Relaxed surfaces of Ca7Rh20B14 (Fmmm)

Miller indices refer to the conventional cell with roughly a = 5.5 Å, b = 9.7 Å, c = 40.4 Å. A slab's termination, or an adsorbate's site, needn't be the most stable one. Unless it was free, the lattice is the bulk crystal's, which may come from another functional.

A (013) slab with CO added as an adsorbate (28 B, 1 C, 14 Ca, 1 O and 40 Rh atoms), relaxed in r2SCAN with the first 49 atoms held:
84
Lattice="5.5346 0 0 0 24.8384 0 0 0 23.3567" pbc="T T F"
Ca 0 6.007 6.404
B 2.767 2.288 6.81
Ca 0 20.918 7.004
B 0 24.081 7.021
Rh 1.377 0.811 7.135
Rh 4.158 0.811 7.135
B 0 9.695 7.252
Rh 2.767 4.192 7.365
B 2.767 6.461 7.62
Rh 1.403 8.125 7.565
Rh 4.131 8.125 7.565
Rh 0 11.694 7.714
B 2.767 17.195 7.676
Rh 1.4 15.582 7.947
Rh 4.135 15.582 7.947
Ca 2.767 11.069 8.041
Rh 2.767 19.198 8.048
B 0 13.997 8.104
B 2.767 21.42 8.212
Rh 1.401 23.119 8.218
Rh 4.134 23.119 8.218
Ca 0 3.262 8.304
B 2.767 24.741 8.31
B 0 7.421 8.912
Ca 0 18.214 8.884
Rh 2.767 1.944 9.178
Rh 1.387 5.745 9.167
Rh 4.148 5.745 9.167
B 2.767 14.916 9.303
B 2.767 4.096 9.443
Rh 0 9.563 9.414
Rh 1.384 13.258 9.536
Rh 4.151 13.258 9.536
B 0 22.517 9.649
B 0 11.65 9.756
Rh 2.767 17.04 9.832
Rh 1.378 20.823 9.813
Rh 4.156 20.823 9.813
Ca 0 0.599 9.902
B 2.767 19.162 10.104
Ca 2.767 8.555 10.201
Ca 0 15.718 10.656
B 0 5.112 10.753
Rh 1.389 3.45 11.044
Rh 4.146 3.45 11.044
Rh 0 7.233 11.025
Ca 2.767 23.674 10.955
B 2.767 12.624 11.101
B 2.767 1.756 11.207
Rh 1.387 11.035 11.307
Rh 4.153 11.039 11.306
Rh 2.767 14.71 11.443
B 5.534 20.171 11.406
B 0.008 9.382 11.549
Rh 1.381 18.523 11.689
Rh 4.155 18.524 11.69
Rh 5.53 22.329 11.679
B 2.767 16.851 11.946
Ca 2.797 6.065 12.024
B 5.526 2.751 12.486
B 5.507 24.352 12.548
Rh 1.36 1.122 12.62
Rh 4.139 1.141 12.638
Ca 2.765 21.007 12.551
B 2.78 10.3 12.746
Ca 0.001 13.206 12.822
Rh 1.376 8.726 12.895
Rh 4.191 8.732 12.899
Rh 5.533 5.058 12.966
Rh 2.768 12.582 13.147
B 0.036 7.135 13.168
B 0 17.811 13.241
Rh 1.362 16.145 13.291
Rh 4.173 16.144 13.29
Rh 0.001 20.076 13.486
B 2.769 14.583 13.608
Rh 1.369 23.451 13.729
Rh 4.123 23.452 13.728
B 2.747 0.173 13.858
Ca 2.568 3.292 13.997
B 5.51 21.975 14.047
Ca 2.769 18.26 14.454
C 4.946 4.616 14.65
O 4.278 4.219 15.546

A (013) slab with CO added as an adsorbate (28 B, 1 C, 14 Ca, 1 O and 40 Rh atoms), relaxed in r2SCAN with the first 49 atoms held:
84
Lattice="5.5346 0 0 0 24.8384 0 0 0 23.3567" pbc="T T F"
Ca 0 6.007 6.404
B 2.767 2.288 6.81
Ca 0 20.918 7.004
B 0 24.081 7.021
Rh 1.377 0.811 7.135
Rh 4.158 0.811 7.135
B 0 9.695 7.252
Rh 2.767 4.192 7.365
B 2.767 6.461 7.62
Rh 1.403 8.125 7.565
Rh 4.131 8.125 7.565
Rh 0 11.694 7.714
B 2.767 17.195 7.676
Rh 1.4 15.582 7.947
Rh 4.135 15.582 7.947
Ca 2.767 11.069 8.041
Rh 2.767 19.198 8.048
B 0 13.997 8.104
B 2.767 21.42 8.212
Rh 1.401 23.119 8.218
Rh 4.134 23.119 8.218
Ca 0 3.262 8.304
B 2.767 24.741 8.31
B 0 7.421 8.912
Ca 0 18.214 8.884
Rh 2.767 1.944 9.178
Rh 1.387 5.745 9.167
Rh 4.148 5.745 9.167
B 2.767 14.916 9.303
B 2.767 4.096 9.443
Rh 0 9.563 9.414
Rh 1.384 13.258 9.536
Rh 4.151 13.258 9.536
B 0 22.517 9.649
B 0 11.65 9.756
Rh 2.767 17.04 9.832
Rh 1.378 20.823 9.813
Rh 4.156 20.823 9.813
Ca 0 0.599 9.902
B 2.767 19.162 10.104
Ca 2.767 8.555 10.201
Ca 0 15.718 10.656
B 0 5.112 10.753
Rh 1.389 3.45 11.044
Rh 4.146 3.45 11.044
Rh 0 7.233 11.025
Ca 2.767 23.674 10.955
B 2.767 12.624 11.101
B 2.767 1.756 11.207
Rh 1.385 11.036 11.307
Rh 4.15 11.036 11.307
Rh 2.767 14.71 11.442
B 0 20.171 11.406
B 0 9.383 11.551
Rh 1.381 18.523 11.689
Rh 4.154 18.523 11.689
Rh 0 22.329 11.679
B 2.767 16.851 11.946
Ca 2.767 6.08 12.016
B 0 2.762 12.506
B 0 24.352 12.548
Rh 1.376 1.135 12.632
Rh 4.159 1.135 12.632
Ca 2.767 21.007 12.551
B 2.767 10.294 12.744
Ca 0 13.206 12.823
Rh 1.358 8.727 12.898
Rh 4.177 8.727 12.898
Rh 0 5.047 12.982
Rh 2.767 12.582 13.146
B 0 7.125 13.168
B 0 17.81 13.24
Rh 1.362 16.144 13.29
Rh 4.172 16.144 13.29
Rh 0 20.075 13.485
B 2.767 14.582 13.607
Rh 1.391 23.454 13.729
Rh 4.144 23.454 13.729
B 2.767 0.176 13.856
Ca 2.767 3.331 13.89
B 0 21.975 14.042
Ca 2.767 18.258 14.455
C 0 4.718 14.807
O 0 4.476 15.947

A (013) slab with CO added as an adsorbate (28 B, 1 C, 14 Ca, 1 O and 40 Rh atoms), relaxed in r2SCAN with the first 49 atoms held:
84
Lattice="5.5346 0 0 0 24.8384 0 0 0 23.3567" pbc="T T F"
Ca 0 6.007 6.404
B 2.767 2.288 6.81
Ca 0 20.918 7.004
B 0 24.081 7.021
Rh 1.377 0.811 7.135
Rh 4.158 0.811 7.135
B 0 9.695 7.252
Rh 2.767 4.192 7.365
B 2.767 6.461 7.62
Rh 1.403 8.125 7.565
Rh 4.131 8.125 7.565
Rh 0 11.694 7.714
B 2.767 17.195 7.676
Rh 1.4 15.582 7.947
Rh 4.135 15.582 7.947
Ca 2.767 11.069 8.041
Rh 2.767 19.198 8.048
B 0 13.997 8.104
B 2.767 21.42 8.212
Rh 1.401 23.119 8.218
Rh 4.134 23.119 8.218
Ca 0 3.262 8.304
B 2.767 24.741 8.31
B 0 7.421 8.912
Ca 0 18.214 8.884
Rh 2.767 1.944 9.178
Rh 1.387 5.745 9.167
Rh 4.148 5.745 9.167
B 2.767 14.916 9.303
B 2.767 4.096 9.443
Rh 0 9.563 9.414
Rh 1.384 13.258 9.536
Rh 4.151 13.258 9.536
B 0 22.517 9.649
B 0 11.65 9.756
Rh 2.767 17.04 9.832
Rh 1.378 20.823 9.813
Rh 4.156 20.823 9.813
Ca 0 0.599 9.902
B 2.767 19.162 10.104
Ca 2.767 8.555 10.201
Ca 0 15.718 10.656
B 0 5.112 10.753
Rh 1.389 3.45 11.044
Rh 4.146 3.45 11.044
Rh 0 7.233 11.025
Ca 2.767 23.674 10.955
B 2.767 12.624 11.101
B 2.767 1.756 11.207
Rh 1.404 11.025 11.291
Rh 4.162 11.033 11.313
Rh 2.768 14.711 11.44
B 0 20.185 11.413
B 0.025 9.376 11.545
Rh 1.383 18.528 11.691
Rh 4.157 18.528 11.69
Rh 5.531 22.339 11.682
B 2.767 16.853 11.945
Ca 2.853 6.08 12.059
Rh 1.353 1.176 12.646
Ca 2.767 21.014 12.555
B 5.514 24.4 12.558
Rh 4.147 1.178 12.652
B 5.507 2.858 12.669
B 2.821 10.23 12.74
Rh 5.522 4.985 12.812
Ca 0.008 13.195 12.809
Rh 4.248 8.697 12.902
Rh 1.415 8.762 12.888
Rh 2.772 12.585 13.146
B 0.001 17.814 13.233
Rh 1.365 16.146 13.29
Rh 4.173 16.145 13.286
B 0.119 7.077 13.453
Rh 0.003 20.088 13.488
B 2.772 14.577 13.6
Rh 1.374 23.473 13.721
Rh 4.126 23.479 13.724
B 2.744 0.216 13.833
Ca 2.683 3.49 13.97
C 1.123 6.14 14.032
B 5.507 21.996 14.032
O 2.216 5.714 14.516
Ca 2.774 18.262 14.452

A (117) slab with CO added as an adsorbate (28 B, 1 C, 14 Ca, 1 O and 40 Rh atoms), relaxed in r2SCAN with the first 43 atoms held:
84
Lattice="5.5702 0 0 -1.5169 26.2535 0 0 0 22.3184" pbc="T T F"
Ca 2.585 23.215 6.154
Ca 1.111 5.063 6.407
B 1.247 0.914 6.948
B 2.602 19.511 6.869
B -0.198 11.969 6.966
Rh 3.936 6.194 7.21
Rh 2.589 17.494 7.244
Rh 1.179 21.056 7.224
Rh 4.017 21.061 7.217
Rh -0.198 25.116 7.162
Rh 2.634 2.473 7.272
B 4.041 4.145 7.311
Rh -0.216 9.963 7.293
Rh 1.178 13.537 7.314
Rh 3.993 13.542 7.307
B -0.186 22.77 7.31
Rh 5.411 2.538 7.388
B 2.586 15.122 7.541
B -0.229 7.624 7.567
Ca -0.196 18.134 7.725
Ca 2.569 10.652 7.77
Ca 2.588 26.009 8.07
B 2.52 6.659 8.6
B 2.6 21.706 8.584
B 1.259 3.038 8.731
B -0.2 14.177 8.659
Rh 1.176 8.227 8.933
Rh 1.203 23.394 8.877
Rh 3.994 23.378 8.856
Rh 2.622 4.592 8.964
Rh 3.954 8.304 9.025
Rh 1.202 15.818 8.977
Rh 3.975 15.819 8.974
Rh 2.596 19.564 9.026
Rh 1.344 0.875 9.065
Rh -0.208 11.993 9.122
B -0.175 24.99 9.192
B -0.227 9.899 9.346
B 2.59 17.434 9.268
Ca -0.158 5.455 9.642
Ca 2.584 13.151 9.922
Ca -0.19 20.683 9.896
Ca 4.069 2.125 10.177
B -0.197 16.406 10.544
B 2.621 23.931 10.469
B 2.571 8.837 10.622
Rh 2.599 21.839 10.697
Rh 1.285 2.966 10.846
Rh 2.567 6.742 10.789
Rh -0.199 14.286 10.785
Rh 1.2 18.02 10.84
Rh 3.996 18.023 10.839
Rh 4.007 25.527 10.791
Rh 1.217 25.603 10.882
Rh 1.201 10.4 10.961
Rh 3.968 10.416 10.983
B 2.635 4.536 11.072
B 1.389 0.908 11.222
B -0.198 12.11 11.238
B 2.597 19.658 11.161
Ca -0.218 7.806 11.795
Ca -0.181 23.179 12.044
Ca 2.601 15.705 12.093
B -0.186 18.719 12.276
B 2.621 26.196 12.256
Rh 4.05 4.989 12.416
B 2.583 11.201 12.385
B -0.133 3.41 12.512
Rh 1.268 5.06 12.533
Rh 1.218 20.296 12.506
Rh 3.969 20.291 12.519
Rh 2.604 23.871 12.522
Rh -0.027 1.367 12.614
Rh 1.218 12.818 12.568
Rh 3.983 12.791 12.586
Rh -0.186 16.364 12.572
Rh 2.603 8.672 12.827
B 2.612 6.619 12.873
B -0.195 14.364 12.944
B 2.606 21.866 12.852
Ca 2.79 2.48 13.421
Ca -0.06 10.636 13.783
C 3.194 9.18 14.493
O 3.866 9.605 15.37

A (117) slab with CO added as an adsorbate (28 B, 1 C, 14 Ca, 1 O and 40 Rh atoms), relaxed in r2SCAN with the first 43 atoms held:
84
Lattice="5.5702 0 0 -1.5169 26.2535 0 0 0 22.3184" pbc="T T F"
Ca 2.585 23.215 6.154
Ca 1.111 5.063 6.407
B 1.247 0.914 6.948
B 2.602 19.511 6.869
B -0.198 11.969 6.966
Rh 3.936 6.194 7.21
Rh 2.589 17.494 7.244
Rh 1.179 21.056 7.224
Rh 4.017 21.061 7.217
Rh -0.198 25.116 7.162
Rh 2.634 2.473 7.272
B 4.041 4.145 7.311
Rh -0.216 9.963 7.293
Rh 1.178 13.537 7.314
Rh 3.993 13.542 7.307
B -0.186 22.77 7.31
Rh 5.411 2.538 7.388
B 2.586 15.122 7.541
B -0.229 7.624 7.567
Ca -0.196 18.134 7.725
Ca 2.569 10.652 7.77
Ca 2.588 26.009 8.07
B 2.52 6.659 8.6
B 2.6 21.706 8.584
B 1.259 3.038 8.731
B -0.2 14.177 8.659
Rh 1.176 8.227 8.933
Rh 1.203 23.394 8.877
Rh 3.994 23.378 8.856
Rh 2.622 4.592 8.964
Rh 3.954 8.304 9.025
Rh 1.202 15.818 8.977
Rh 3.975 15.819 8.974
Rh 2.596 19.564 9.026
Rh 1.344 0.875 9.065
Rh -0.208 11.993 9.122
B -0.175 24.99 9.192
B -0.227 9.899 9.346
B 2.59 17.434 9.268
Ca -0.158 5.455 9.642
Ca 2.584 13.151 9.922
Ca -0.19 20.683 9.896
Ca 4.069 2.125 10.177
B -0.198 16.404 10.546
B 2.621 23.932 10.469
B 2.564 8.844 10.613
Rh 2.599 21.838 10.697
Rh 1.288 2.969 10.847
Rh 2.571 6.751 10.795
Rh -0.197 14.282 10.788
Rh 1.197 18.019 10.84
Rh 3.992 18.021 10.841
Rh 4.008 25.528 10.792
Rh 1.218 25.604 10.883
Rh 1.187 10.398 10.965
Rh 3.953 10.419 10.965
B 2.644 4.538 11.073
B 1.391 0.91 11.222
B -0.216 12.113 11.234
B 2.597 19.657 11.161
Ca -0.192 7.798 11.794
Ca -0.182 23.179 12.043
Ca 2.588 15.703 12.096
B -0.187 18.715 12.276
B 2.622 26.202 12.252
Rh 4.061 4.995 12.418
B 2.569 11.168 12.415
B -0.126 3.42 12.505
Rh 1.288 5.063 12.537
Rh 1.216 20.294 12.506
Rh 3.968 20.29 12.518
Rh 2.604 23.87 12.521
Rh -0.025 1.372 12.613
Rh 1.187 12.789 12.582
Rh 3.947 12.792 12.578
Rh -0.196 16.357 12.573
Rh 2.6 8.697 12.841
B 2.633 6.645 12.873
B -0.212 14.351 12.943
B 2.606 21.865 12.851
Ca 2.795 2.486 13.422
Ca -0.233 10.601 13.709
C 2.633 9.069 14.66
O 2.653 9.321 15.798

A (010) slab with C added as an adsorbate (28 B, 1 C, 14 Ca and 40 Rh atoms), relaxed in r2SCAN with the first 41 atoms held:
83
Lattice="5.5346 0 0 2.7673 20.1648 0 0 0 23.1332" pbc="T T F"
Ca 5.535 9.053 6.238
Ca 2.767 11.112 6.238
Rh 2.767 1.464 6.261
Rh 2.767 4.416 6.262
Rh 2.767 7.447 6.253
Rh 5.535 12.718 6.253
Rh 5.535 15.749 6.262
Rh 5.535 18.701 6.261
Ca 0 0 6.463
Ca 5.535 2.966 6.479
Ca 5.535 5.967 6.466
Ca 2.767 14.197 6.466
Ca 2.767 17.199 6.479
B 2.767 5.885 7.648
B 5.535 14.28 7.648
B 2.767 0 7.686
B 2.767 2.932 7.68
B 5.535 17.233 7.68
B 2.767 8.743 7.761
B 5.535 11.421 7.761
Rh 1.384 1.456 8.677
Rh 4.151 1.456 8.677
Rh 1.384 4.369 8.677
Rh 4.151 4.369 8.677
Rh 1.384 7.271 8.677
Rh 4.151 7.271 8.677
Rh 1.384 10.082 8.677
Rh 4.151 10.082 8.677
Rh 4.151 12.894 8.677
Rh 6.918 12.894 8.677
Rh 4.151 15.796 8.677
Rh 6.918 15.796 8.677
Rh 4.151 18.709 8.677
Rh 6.918 18.709 8.677
B 0 0 9.486
B 5.535 2.913 9.489
B 5.535 5.822 9.483
B 5.535 8.734 9.539
B 2.767 11.431 9.539
B 2.767 14.343 9.483
B 2.767 17.252 9.489
Ca 2.767 2.949 11.047
Rh 5.533 7.317 11.041
Ca 5.536 14.236 11.009
Ca 2.768 0.002 11.062
Rh 5.535 1.456 11.089
Rh 5.535 4.35 11.096
Ca 2.767 5.907 11.097
Rh 2.769 12.829 11.118
Rh 2.768 15.781 11.087
Ca 5.535 17.216 11.067
Rh 2.768 18.706 11.094
Ca 2.767 8.974 11.164
Ca 5.535 11.179 11.176
B 5.535 5.819 12.646
B 5.535 0.011 12.7
B 5.535 8.776 12.712
B 2.768 11.346 12.719
B 2.767 14.323 12.723
B 2.768 17.258 12.696
B 5.535 2.96 12.769
Rh 1.329 7.257 13.4
Rh 4.208 7.257 13.404
Rh 1.39 1.46 13.497
Rh 4.145 1.461 13.496
Rh 1.415 4.403 13.507
Rh 4.119 4.403 13.507
Rh 4.157 12.877 13.529
Rh 6.913 12.877 13.529
Rh 4.154 15.819 13.495
Rh 6.917 15.819 13.495
Rh 4.158 18.714 13.505
Rh 6.914 18.714 13.507
Rh 1.397 10.067 13.635
Rh 4.138 10.067 13.636
B 5.536 14.323 13.749
B 2.767 2.945 13.823
B 2.768 0.009 13.899
B 5.535 17.258 13.935
B 5.535 11.447 14.19
B 2.766 5.877 14.413
B 2.767 8.657 14.467
C 2.766 7.256 14.938

A (010) slab with C added as an adsorbate (28 B, 1 C, 14 Ca and 40 Rh atoms), relaxed in r2SCAN with the first 41 atoms held:
83
Lattice="5.5346 0 0 2.7673 20.1648 0 0 0 23.1332" pbc="T T F"
B 2.767 8.704 6.471
B 5.535 11.461 6.471
B 2.767 2.916 6.649
B 5.535 17.249 6.649
B 2.767 0 6.811
B 2.767 5.84 6.834
B 5.535 14.325 6.834
Rh 1.387 1.467 7.113
Rh 4.148 1.467 7.113
Rh 1.387 4.352 7.12
Rh 4.148 4.352 7.12
Rh 1.389 7.288 7.126
Rh 4.146 7.288 7.126
Rh 1.384 10.082 7.089
Rh 4.151 10.082 7.089
Rh 4.156 12.877 7.126
Rh 6.913 12.877 7.126
Rh 4.154 15.813 7.12
Rh 6.915 15.813 7.12
Rh 4.154 18.697 7.113
Rh 6.915 18.697 7.113
B 0 0 7.922
B 5.535 2.913 7.937
B 5.535 5.828 7.916
B 2.767 14.337 7.916
B 2.767 17.252 7.937
B 5.535 8.785 7.992
B 2.767 11.38 7.992
Ca 2.767 0 9.539
Rh 5.535 1.453 9.539
Ca 2.767 2.943 9.539
Rh 5.535 4.361 9.539
Ca 2.767 5.91 9.539
Rh 5.535 7.288 9.539
Ca 2.767 8.954 9.539
Ca 5.535 11.211 9.539
Rh 2.767 12.876 9.539
Ca 5.535 14.255 9.539
Rh 2.767 15.804 9.539
Ca 5.535 17.221 9.539
Rh 2.767 18.712 9.539
B 5.535 8.732 11.128
B 2.767 11.433 11.128
B 0 0 11.189
B 5.535 2.946 11.169
B 5.535 5.851 11.173
B 2.767 14.314 11.173
B 2.767 17.219 11.169
Rh 1.398 4.399 11.921
Rh 4.137 4.399 11.921
Rh 1.399 7.29 11.921
Rh 4.136 7.29 11.921
Rh 4.166 12.875 11.921
Rh 6.903 12.875 11.921
Rh 4.165 15.766 11.921
Rh 6.904 15.766 11.921
Rh 1.392 1.476 11.954
Rh 4.142 1.476 11.954
Rh 1.384 10.082 11.989
Rh 4.151 10.082 11.989
Rh 4.16 18.689 11.954
Rh 6.909 18.689 11.954
B 2.767 0 12.77
B 2.767 2.986 12.872
B 2.767 8.768 12.915
B 5.535 11.397 12.915
B 5.535 17.179 12.872
B 2.767 5.886 13.006
B 5.535 14.278 13.006
Ca 5.535 2.976 14.135
Ca 5.535 5.981 14.127
Ca 2.767 14.184 14.127
Ca 2.767 17.189 14.135
Ca 0 0 14.304
Rh 2.767 1.369 14.385
Rh 2.767 4.362 14.355
Rh 2.767 7.428 14.375
Ca 5.535 9.053 14.432
Ca 2.767 11.112 14.432
Rh 5.535 12.737 14.375
Rh 5.535 15.803 14.355
Rh 5.535 18.795 14.385
C 2.767 0 15.623

A (010) slab (28 B, 14 Ca and 40 Rh atoms), relaxed in r2SCAN with the first 41 atoms held:
82
Lattice="5.5346 0 0 2.7673 20.1648 0 0 0 23.1332" pbc="T T F"
Ca 5.535 9.053 6.238
Ca 2.767 11.112 6.238
Rh 2.767 1.464 6.261
Rh 2.767 4.416 6.262
Rh 2.767 7.447 6.253
Rh 5.535 12.718 6.253
Rh 5.535 15.749 6.262
Rh 5.535 18.701 6.261
Ca 0 0 6.463
Ca 5.535 2.966 6.479
Ca 5.535 5.967 6.466
Ca 2.767 14.197 6.466
Ca 2.767 17.199 6.479
B 2.767 5.885 7.648
B 5.535 14.28 7.648
B 2.767 0 7.686
B 2.767 2.932 7.68
B 5.535 17.233 7.68
B 2.767 8.743 7.761
B 5.535 11.421 7.761
Rh 1.384 1.456 8.677
Rh 4.151 1.456 8.677
Rh 1.384 4.369 8.677
Rh 4.151 4.369 8.677
Rh 1.384 7.271 8.677
Rh 4.151 7.271 8.677
Rh 1.384 10.082 8.677
Rh 4.151 10.082 8.677
Rh 4.151 12.894 8.677
Rh 6.918 12.894 8.677
Rh 4.151 15.796 8.677
Rh 6.918 15.796 8.677
Rh 4.151 18.709 8.677
Rh 6.918 18.709 8.677
B 0 0 9.486
B 5.535 2.913 9.489
B 5.535 5.822 9.483
B 5.535 8.734 9.539
B 2.767 11.431 9.539
B 2.767 14.343 9.483
B 2.767 17.252 9.489
Ca 2.767 0.001 10.976
Ca 2.767 5.919 10.981
Ca 5.535 14.247 10.976
Rh 5.535 1.448 11.092
Ca 2.767 2.946 11.108
Rh 5.535 4.372 11.086
Rh 5.534 7.304 11.107
Ca 5.535 11.193 11.149
Rh 2.768 12.862 11.107
Rh 2.768 15.793 11.086
Ca 5.535 17.221 11.109
Rh 2.767 18.717 11.092
Ca 2.768 8.974 11.15
B 0 0 12.724
B 5.535 2.912 12.687
B 5.535 5.826 12.727
B 5.534 8.784 12.676
B 2.768 11.382 12.676
B 2.768 14.339 12.727
B 2.767 17.253 12.686
Rh 1.389 1.482 13.51
Rh 4.146 1.482 13.509
Rh 1.388 4.343 13.502
Rh 4.147 4.343 13.501
Rh 1.39 7.292 13.512
Rh 4.145 7.291 13.512
Rh 4.158 12.873 13.51
Rh 6.913 12.873 13.51
Rh 4.155 15.824 13.501
Rh 6.915 15.823 13.501
Rh 4.157 18.685 13.509
Rh 6.913 18.685 13.511
Rh 1.384 10.083 13.585
Rh 4.151 10.083 13.585
B 2.768 0 13.678
B 2.767 5.832 13.691
B 5.535 14.334 13.68
B 2.768 2.916 14.042
B 5.535 17.249 14.042
B 2.767 8.695 14.197
B 5.535 11.47 14.198

A (010) slab with O added as an adsorbate (28 B, 14 Ca, 1 O and 40 Rh atoms), relaxed in r2SCAN with the first 41 atoms held:
83
Lattice="5.5346 0 0 2.7673 20.1648 0 0 0 23.1332" pbc="T T F"
B 2.767 8.704 6.471
B 5.535 11.461 6.471
B 2.767 2.916 6.649
B 5.535 17.249 6.649
B 2.767 0 6.811
B 2.767 5.84 6.834
B 5.535 14.325 6.834
Rh 1.387 1.467 7.113
Rh 4.148 1.467 7.113
Rh 1.387 4.352 7.12
Rh 4.148 4.352 7.12
Rh 1.389 7.288 7.126
Rh 4.146 7.288 7.126
Rh 1.384 10.082 7.089
Rh 4.151 10.082 7.089
Rh 4.156 12.877 7.126
Rh 6.913 12.877 7.126
Rh 4.154 15.813 7.12
Rh 6.915 15.813 7.12
Rh 4.154 18.697 7.113
Rh 6.915 18.697 7.113
B 0 0 7.922
B 5.535 2.913 7.937
B 5.535 5.828 7.916
B 2.767 14.337 7.916
B 2.767 17.252 7.937
B 5.535 8.785 7.992
B 2.767 11.38 7.992
Ca 2.767 0 9.539
Rh 5.535 1.453 9.539
Ca 2.767 2.943 9.539
Rh 5.535 4.361 9.539
Ca 2.767 5.91 9.539
Rh 5.535 7.288 9.539
Ca 2.767 8.954 9.539
Ca 5.535 11.211 9.539
Rh 2.767 12.876 9.539
Ca 5.535 14.255 9.539
Rh 2.767 15.804 9.539
Ca 5.535 17.221 9.539
Rh 2.767 18.712 9.539
B 5.528 8.746 11.123
B 2.773 11.432 11.134
B 0.002 0.001 11.192
B 5.54 2.94 11.199
B 5.54 5.813 11.163
B 2.77 14.333 11.187
B 2.769 17.235 11.19
Rh 1.405 1.467 11.919
Rh 4.136 1.468 11.92
Rh 1.414 4.4 11.93
Rh 4.136 4.391 11.925
Rh 1.398 7.286 11.897
Rh 4.14 7.277 11.932
Rh 4.171 12.873 11.902
Rh 6.903 12.872 11.911
Rh 4.175 15.776 11.918
Rh 6.9 15.774 11.919
Rh 4.17 18.699 11.921
Rh 6.902 18.697 11.922
Rh 4.167 10.1 12.01
Rh 6.91 10.095 11.989
B 2.782 8.742 12.729
B 2.77 -0.001 12.948
B 5.542 11.42 12.935
B 2.769 2.95 12.969
B 2.779 5.93 13.026
B 5.538 14.275 12.965
B 5.536 17.224 12.954
Ca 5.555 2.989 14.138
Ca 5.52 6.033 14.092
Ca 2.773 14.1 14.117
Ca 2.773 17.154 14.136
Ca 8.297 20.158 14.128
Rh 2.732 7.627 14.339
Rh 2.771 1.469 14.354
Rh 2.797 4.431 14.366
Rh 5.508 12.771 14.377
Rh 5.543 15.739 14.355
Rh 5.532 18.694 14.357
Ca 5.516 9.163 14.678
Ca 2.611 10.936 14.658
O 1.93 9.115 15.547

A (010) slab with O added as an adsorbate (28 B, 14 Ca, 1 O and 40 Rh atoms), relaxed in r2SCAN with the first 41 atoms held:
83
Lattice="5.5346 0 0 2.7673 20.1648 0 0 0 23.1332" pbc="T T F"
B 2.767 8.704 6.471
B 5.535 11.461 6.471
B 2.767 2.916 6.649
B 5.535 17.249 6.649
B 2.767 0 6.811
B 2.767 5.84 6.834
B 5.535 14.325 6.834
Rh 1.387 1.467 7.113
Rh 4.148 1.467 7.113
Rh 1.387 4.352 7.12
Rh 4.148 4.352 7.12
Rh 1.389 7.288 7.126
Rh 4.146 7.288 7.126
Rh 1.384 10.082 7.089
Rh 4.151 10.082 7.089
Rh 4.156 12.877 7.126
Rh 6.913 12.877 7.126
Rh 4.154 15.813 7.12
Rh 6.915 15.813 7.12
Rh 4.154 18.697 7.113
Rh 6.915 18.697 7.113
B 0 0 7.922
B 5.535 2.913 7.937
B 5.535 5.828 7.916
B 2.767 14.337 7.916
B 2.767 17.252 7.937
B 5.535 8.785 7.992
B 2.767 11.38 7.992
Ca 2.767 0 9.539
Rh 5.535 1.453 9.539
Ca 2.767 2.943 9.539
Rh 5.535 4.361 9.539
Ca 2.767 5.91 9.539
Rh 5.535 7.288 9.539
Ca 2.767 8.954 9.539
Ca 5.535 11.211 9.539
Rh 2.767 12.876 9.539
Ca 5.535 14.255 9.539
Rh 2.767 15.804 9.539
Ca 5.535 17.221 9.539
Rh 2.767 18.712 9.539
B 5.525 8.727 11.118
B 2.768 11.432 11.134
B 5.53 0 11.187
B 5.524 2.938 11.184
B 5.522 5.822 11.18
B 2.765 14.34 11.182
B 2.765 17.237 11.188
Rh 1.394 1.472 11.915
Rh 4.13 1.466 11.916
Rh 1.397 4.402 11.924
Rh 4.124 4.4 11.922
Rh 4.131 7.275 11.882
Rh 4.166 12.883 11.928
Rh 6.91 12.879 11.924
Rh 4.169 15.781 11.924
Rh 6.897 15.78 11.924
Rh 4.165 18.707 11.92
Rh 6.897 18.703 11.919
Rh 1.376 7.291 11.961
Rh 4.147 10.071 11.992
Rh 6.896 10.086 11.986
B 2.73 8.74 12.817
B 2.764 0.003 12.942
B 2.764 2.931 12.944
B 5.532 11.417 12.911
B 5.535 17.235 12.949
B 2.714 5.885 12.966
B 5.535 14.284 12.979
Ca 5.529 0.027 14.141
Ca 5.521 3.011 14.095
Ca 2.766 17.219 14.127
Ca 2.76 14.231 14.15
Rh 2.769 4.39 14.349
Ca 5.602 6.058 14.316
Rh 2.94 7.451 14.306
Ca 2.881 11.199 14.308
Rh 2.753 1.466 14.355
Rh 5.56 12.75 14.378
Rh 5.533 15.762 14.36
Rh 5.531 18.702 14.356
Ca 5.723 9.134 14.644
O 4.543 7.591 15.462
